Relaxed structures from a DFT study of Hf on Ru's site in Ru (P63/mmc)

They can include metastable forms and reference structures, such as a clean host or a free molecule. Learned potentials proposed many of the starting structures, and made any amorphous part.

A periodic cell (HfRu95), relaxed in PBEsol:
96
Lattice="10.764 0 0 -5.382 9.3219 0 0 0 12.7418" pbc="T T T"
Ru 5.386 1.545 1.057
Hf 0.004 1.555 1.056
Ru 2.748 1.559 1.057
Ru 8.022 1.559 1.057
Ru -1.372 3.93 1.057
Ru 1.379 3.93 1.057
Ru 4.036 3.883 1.057
Ru 6.735 3.883 1.057
Ru -2.679 6.221 1.057
Ru 0.004 6.213 1.057
Ru 2.686 6.221 1.057
Ru 5.386 6.22 1.057
Ru -4.009 8.498 1.057
Ru -1.344 8.548 1.057
Ru 1.352 8.548 1.057
Ru 4.016 8.497 1.057
Ru 1.376 0.762 3.227
Ru 4.041 0.781 3.19
Ru 6.73 0.781 3.19
Ru 9.395 0.762 3.227
Ru 0.003 3.14 3.227
Ru 2.691 3.106 3.182
Ru 5.386 3.11 3.18
Ru 8.08 3.107 3.182
Ru -1.345 5.439 3.19
Ru 1.352 5.438 3.19
Ru 4.041 5.438 3.18
Ru 6.73 5.438 3.18
Ru -2.689 7.767 3.19
Ru 0.003 7.77 3.183
Ru 2.696 7.768 3.19
Ru 5.385 7.774 3.182
Ru 0.004 1.555 5.297
Ru 2.703 1.561 5.316
Ru 5.386 1.556 5.309
Ru 8.068 1.561 5.316
Ru -1.351 3.89 5.316
Ru 1.358 3.89 5.316
Ru 4.039 3.885 5.301
Ru 6.732 3.885 5.301
Ru -2.689 6.215 5.308
Ru 0.004 6.218 5.305
Ru 2.696 6.215 5.308
Ru 5.386 6.217 5.301
Ru -4.034 8.536 5.316
Ru -1.34 8.545 5.305
Ru 1.347 8.545 5.305
Ru 4.041 8.536 5.316
Ru 1.347 0.779 7.428
Ru 4.044 0.778 7.428
Ru 6.727 0.778 7.427
Ru 9.424 0.779 7.428
Ru 0.004 3.106 7.428
Ru 2.696 3.11 7.428
Ru 5.386 3.111 7.428
Ru 8.075 3.11 7.428
Ru -1.344 5.443 7.427
Ru 1.351 5.443 7.428
Ru 4.042 5.438 7.427
Ru 6.729 5.438 7.428
Ru -2.685 7.766 7.428
Ru 0.004 7.769 7.428
Ru 2.692 7.766 7.428
Ru 5.386 7.768 7.428
Ru 2.703 1.561 9.539
Ru 5.386 1.556 9.546
Ru 8.068 1.561 9.539
Ru -1.351 3.89 9.539
Ru 1.358 3.89 9.539
Ru -2.689 6.215 9.546
Ru 2.696 6.215 9.546
Ru -4.034 8.536 9.539
Ru 4.041 8.536 9.539
Ru 0.004 1.555 9.558
Ru 4.039 3.885 9.555
Ru 6.732 3.885 9.554
Ru 0.004 6.218 9.55
Ru 5.386 6.217 9.554
Ru -1.34 8.545 9.55
Ru 1.347 8.545 9.551
Ru 1.376 0.762 11.628
Ru 9.395 0.762 11.628
Ru 0.004 3.14 11.628
Ru 4.041 0.781 11.665
Ru 6.73 0.781 11.665
Ru 2.691 3.106 11.674
Ru 5.385 3.11 11.675
Ru 8.08 3.106 11.674
Ru -1.345 5.438 11.665
Ru 1.352 5.438 11.665
Ru 4.041 5.438 11.675
Ru 6.73 5.439 11.675
Ru -2.689 7.768 11.665
Ru 0.004 7.769 11.672
Ru 2.696 7.767 11.665
Ru 5.385 7.774 11.674
